Relaxed structures: Fm-3m Mg2Si(111) on Fd-3m C(111)

4 cells of Mg2Si(111) on 13 of C(111), with [1-10] along [3-41]; the film is strained by +1.5% and +1.5% in the plane and −0.5% along its normal. The learned potential PET-MAD placed the film on the substrate, for up to three pairs of terminations. DFT then relaxed up to 6 Å on each side of the interface, with the rest of the substrate held and the rest of the film rigid, and the same atoms of each slab alone.

The interface (182 C, 13 H, 56 Mg and 28 Si atoms), relaxed in r2SCAN+rVV10:
279
Lattice="-2.5165 8.7173 0 -6.2911 -6.5379 0 0 0 51.84" pbc="T T F"
H -6.29 -3.632 6.755
H -3.773 -3.632 6.755
H -7.548 -1.453 6.755
H -5.031 -1.453 6.755
H -2.515 -1.453 6.755
H -6.29 0.726 6.755
H -3.773 0.726 6.755
H -1.257 0.726 6.755
H -7.548 2.905 6.755
H -5.031 2.905 6.755
H -2.515 2.905 6.755
H -3.773 5.085 6.755
H -2.515 7.264 6.755
C -6.291 -3.633 7.855
C -3.774 -3.633 7.855
C -7.549 -1.453 7.855
C -5.032 -1.453 7.855
C -2.516 -1.453 7.855
C -6.291 0.726 7.855
C -3.774 0.726 7.855
C -1.258 0.726 7.855
C -7.549 2.905 7.855
C -5.032 2.905 7.855
C -2.516 2.905 7.855
C -3.774 5.085 7.855
C -2.516 7.264 7.855
C -6.291 -5.086 8.339
C -5.032 -2.906 8.339
C -6.291 -0.727 8.339
C -3.774 -0.727 8.339
C -1.258 -0.727 8.339
C -7.549 1.452 8.339
C -5.032 1.452 8.339
C -2.516 1.452 8.339
C -6.29 3.632 8.339
C -3.774 3.632 8.339
C -1.258 3.632 8.339
C -5.032 5.811 8.339
C -2.516 5.811 8.339
C -6.291 -5.085 9.881
C -5.033 -2.906 9.881
C -6.291 -0.727 9.881
C -3.775 -0.727 9.881
C -1.258 -0.727 9.881
C -7.549 1.453 9.881
C -5.033 1.453 9.881
C -2.516 1.453 9.881
C -6.291 3.632 9.881
C -3.775 3.632 9.881
C -1.258 3.632 9.881
C -5.033 5.811 9.881
C -2.516 5.811 9.881
C -5.033 -4.359 10.393
C -6.291 -2.18 10.393
C -3.774 -2.18 10.393
C -7.549 0 10.393
C -5.033 0 10.393
C -2.516 0 10.393
C 0 -0.001 10.393
C -6.291 2.179 10.393
C -3.774 2.179 10.393
C -1.258 2.179 10.393
C -5.033 4.358 10.393
C -2.516 4.358 10.393
C -3.774 6.538 10.393
C -5.033 -4.359 11.931
C -6.291 -2.179 11.931
C -3.775 -2.179 11.931
C -7.549 0 11.931
C -5.033 0 11.931
C -2.517 0 11.931
C 0 0 11.931
C -6.291 2.179 11.931
C -3.775 2.179 11.931
C -1.258 2.179 11.931
C -5.033 4.359 11.931
C -2.517 4.359 11.931
C -3.775 6.538 11.931
C -6.291 -3.632 12.445
C -3.775 -3.632 12.445
C -7.549 -1.453 12.445
C -5.033 -1.453 12.445
C -2.517 -1.453 12.445
C -6.291 0.726 12.445
C -3.775 0.726 12.445
C -1.258 0.726 12.445
C -7.549 2.906 12.445
C -5.033 2.906 12.445
C -2.517 2.906 12.445
C -3.775 5.085 12.445
C -2.517 7.264 12.445
C -6.291 -3.632 13.986
C -3.775 -3.632 13.986
C -7.549 -1.453 13.986
C -5.033 -1.453 13.986
C -2.517 -1.453 13.986
C -6.291 0.726 13.986
C -3.775 0.726 13.986
C -1.258 0.726 13.986
C -7.549 2.906 13.986
C -5.033 2.906 13.986
C -2.517 2.906 13.986
C -3.775 5.085 13.986
C -2.517 7.264 13.986
C -6.291 -5.085 14.499
C -5.033 -2.906 14.499
C -6.291 -0.726 14.499
C -3.775 -0.726 14.499
C -1.258 -0.726 14.499
C -7.549 1.453 14.499
C -5.033 1.453 14.499
C -2.517 1.453 14.499
C -6.291 3.632 14.499
C -3.775 3.632 14.499
C -1.258 3.632 14.499
C -5.033 5.812 14.499
C -2.517 5.812 14.499
C -6.291 -5.085 16.04
C -5.033 -2.906 16.04
C -6.291 -0.726 16.04
C -3.775 -0.726 16.04
C -1.258 -0.726 16.04
C -7.549 1.453 16.04
C -5.033 1.453 16.04
C -2.517 1.453 16.04
C -6.291 3.632 16.04
C -3.775 3.632 16.04
C -1.258 3.632 16.04
C -5.033 5.812 16.04
C -2.517 5.812 16.04
C -5.033 -4.359 16.554
C -6.291 -2.179 16.554
C -3.775 -2.179 16.554
C -7.549 0 16.554
C -5.033 0 16.554
C -2.517 0 16.554
C 0 0 16.554
C -6.291 2.179 16.554
C -3.775 2.179 16.554
C -1.258 2.179 16.554
C -5.033 4.359 16.554
C -2.517 4.359 16.554
C -3.775 6.538 16.554
C -5.03 -4.362 18.083
C -6.287 -2.172 18.084
C -3.775 -2.175 18.101
C -7.548 0.002 18.101
C -5.031 0.003 18.117
C -2.516 0.004 18.099
C 0 0 18.1
C -6.293 2.18 18.118
C -3.779 2.184 18.116
C -1.264 2.183 18.082
C -5.033 4.36 18.1
C -2.517 4.361 18.102
C -3.773 6.54 18.108
C -6.291 -3.631 18.538
C -3.78 -3.632 18.592
C -7.543 -1.454 18.592
C -5.027 -1.449 18.616
C -2.518 -1.447 18.606
C -6.294 0.723 18.62
C -3.767 0.729 18.62
C -1.256 0.736 18.59
C -7.553 2.902 18.617
C -5.037 2.914 18.621
C -2.521 2.911 18.616
C -3.776 5.083 18.608
C -2.512 7.267 18.61
C -6.291 -3.629 20.025
C -3.78 -3.637 20.164
C -7.539 -1.449 20.164
C -5.039 -1.445 20.237
C -2.507 -1.449 20.187
C -6.282 0.724 20.215
C -3.776 0.74 20.214
C -1.263 0.737 20.162
C -7.545 2.909 20.236
C -5.044 2.905 20.213
C -2.516 2.904 20.237
C -3.781 5.097 20.185
C -2.519 7.255 20.189
C -6.288 -5.04 20.61
C -5.072 -2.92 20.613
C -6.295 -0.727 20.629
C -1.254 -0.735 20.617
C -2.51 1.456 20.631
C -6.296 3.641 20.636
C -1.223 3.614 20.612
C -5.026 5.822 20.62
C -2.528 5.814 20.62
C -3.746 -0.715 20.711
C -7.557 1.426 20.714
C -5.034 1.458 20.672
C -3.797 3.657 20.708
Si -6.31 -3.619 22.178
Mg -3.684 -3.157 22.42
Mg -0.915 0.419 22.417
Mg -1.715 4.959 22.425
Si -3.375 -0.575 22.732
Si -7.642 1.042 22.735
Si -4.106 3.93 22.724
Mg -5.046 1.463 22.789
Mg -3.782 6.55 23.478
Mg -5.663 -1.13 23.771
Mg -2.491 2.208 23.772
Mg -6.973 3.298 23.78
Mg -3.154 -0.4 25.445
Mg -7.593 0.751 25.443
Mg -4.379 4.027 25.441
Mg -6.3 -3.626 25.469
Si -5.693 -1.084 26.425
Si -2.517 2.165 26.423
Si -6.914 3.293 26.428
Si -3.784 6.544 26.366
Mg -3.784 -2.903 27.309
Mg -0.639 0.366 27.309
Mg -5.043 1.456 27.309
Mg -1.897 4.725 27.309
Mg -5.673 -1.086 29.136
Mg -2.527 2.183 29.136
Mg -6.931 3.273 29.136
Mg -3.785 6.542 29.136
Si -3.784 -2.903 30.037
Si -0.638 0.366 30.037
Si -5.042 1.456 30.037
Si -1.896 4.725 30.037
Mg -6.301 -3.629 30.938
Mg -3.155 -0.36 30.938
Mg -7.559 0.73 30.938
Mg -4.413 3.999 30.938
Mg -3.785 -2.902 32.765
Mg -0.64 0.367 32.765
Mg -5.043 1.456 32.765
Mg -1.898 4.725 32.765
Si -6.3 -3.629 33.667
Si -3.155 -0.36 33.667
Si -7.559 0.73 33.667
Si -4.413 3.999 33.667
Mg -5.672 -1.087 34.568
Mg -2.526 2.182 34.568
Mg -6.93 3.272 34.568
Mg -3.784 6.541 34.568
Mg -6.302 -3.629 36.395
Mg -3.156 -0.36 36.395
Mg -7.56 0.73 36.395
Mg -4.414 3.999 36.395
Si -5.671 -1.087 37.297
Si -2.526 2.182 37.297
Si -6.929 3.272 37.297
Si -3.784 6.541 37.297
Mg -3.784 -2.903 38.198
Mg -0.639 0.366 38.198
Mg -5.043 1.456 38.198
Mg -1.897 4.725 38.198
Mg -5.673 -1.086 40.025
Mg -2.527 2.183 40.025
Mg -6.931 3.273 40.025
Mg -3.785 6.542 40.025
Si -3.783 -2.902 40.906
Si -0.637 0.367 40.906
Si -5.041 1.457 40.906
Si -1.896 4.726 40.906
Mg -6.3 -3.628 41.83
Mg -3.154 -0.359 41.83
Mg -7.558 0.73 41.83
Mg -4.412 3.999 41.83
Mg -3.785 -2.901 43.606
Mg -0.639 0.368 43.606
Mg -5.043 1.458 43.606
Mg -1.898 4.727 43.606
Si -6.301 -3.628 44.59
Si -3.156 -0.359 44.59
Si -7.56 0.731 44.59
Si -4.414 4 44.59
Mg -5.673 -1.083 45.225
Mg -2.527 2.186 45.225
Mg -6.931 3.275 45.225
Mg -3.785 6.544 45.225

The strained slab of Fm-3m Mg2Si(111) alone (56 Mg and 28 Si atoms), relaxed in r2SCAN+rVV10:
84
Lattice="-2.5165 8.7173 0 -6.2911 -6.5379 0 0 0 38.4" pbc="T T F"
Mg -3.792 -2.897 7.638
Mg -0.646 0.374 7.638
Mg -5.05 1.462 7.637
Mg -1.904 4.731 7.638
Si -6.307 -3.623 8.28
Si -3.16 -0.352 8.28
Si -7.565 0.736 8.279
Si -4.419 4.005 8.28
Mg -5.675 -1.079 9.266
Mg -2.53 2.19 9.267
Mg -6.934 3.279 9.265
Mg -3.788 6.548 9.265
Mg -6.303 -3.621 11.043
Mg -3.157 -0.352 11.043
Mg -7.561 0.737 11.044
Mg -4.416 4.008 11.042
Si -5.674 -1.077 11.969
Si -2.528 2.191 11.969
Si -6.931 3.281 11.968
Si -3.787 6.55 11.968
Mg -3.786 -2.894 12.847
Mg -0.64 0.375 12.847
Mg -5.044 1.465 12.847
Mg -1.899 4.734 12.847
Mg -5.674 -1.077 14.674
Mg -2.529 2.192 14.674
Mg -6.932 3.281 14.674
Mg -3.787 6.55 14.674
Si -3.785 -2.894 15.575
Si -0.64 0.375 15.575
Si -5.044 1.465 15.575
Si -1.898 4.734 15.575
Mg -6.302 -3.62 16.476
Mg -3.157 -0.351 16.476
Mg -7.561 0.738 16.476
Mg -4.415 4.007 16.476
Mg -3.787 -2.893 18.304
Mg -0.641 0.376 18.304
Mg -5.045 1.465 18.304
Mg -1.899 4.734 18.304
Si -6.302 -3.62 19.205
Si -3.156 -0.351 19.205
Si -7.56 0.738 19.205
Si -4.414 4.007 19.205
Mg -5.673 -1.078 20.106
Mg -2.528 2.191 20.106
Mg -6.931 3.281 20.106
Mg -3.786 6.55 20.106
Mg -6.303 -3.62 21.933
Mg -3.158 -0.351 21.933
Mg -7.561 0.739 21.933
Mg -4.416 4.008 21.933
Si -5.673 -1.078 22.835
Si -2.527 2.191 22.835
Si -6.931 3.281 22.835
Si -3.785 6.55 22.835
Mg -3.786 -2.894 23.736
Mg -0.64 0.375 23.736
Mg -5.044 1.465 23.736
Mg -1.899 4.734 23.736
Mg -5.674 -1.077 25.563
Mg -2.529 2.192 25.563
Mg -6.932 3.281 25.563
Mg -3.787 6.55 25.563
Si -3.784 -2.893 26.444
Si -0.639 0.376 26.444
Si -5.043 1.466 26.444
Si -1.897 4.735 26.444
Mg -6.301 -3.619 27.368
Mg -3.155 -0.35 27.368
Mg -7.559 0.739 27.368
Mg -4.414 4.008 27.368
Mg -3.786 -2.892 29.145
Mg -0.641 0.377 29.145
Mg -5.045 1.467 29.145
Mg -1.899 4.735 29.145
Si -6.303 -3.619 30.128
Si -3.157 -0.35 30.128
Si -7.561 0.74 30.128
Si -4.416 4.009 30.128
Mg -5.674 -1.074 30.763
Mg -2.529 2.195 30.763
Mg -6.932 3.284 30.763
Mg -3.787 6.553 30.763
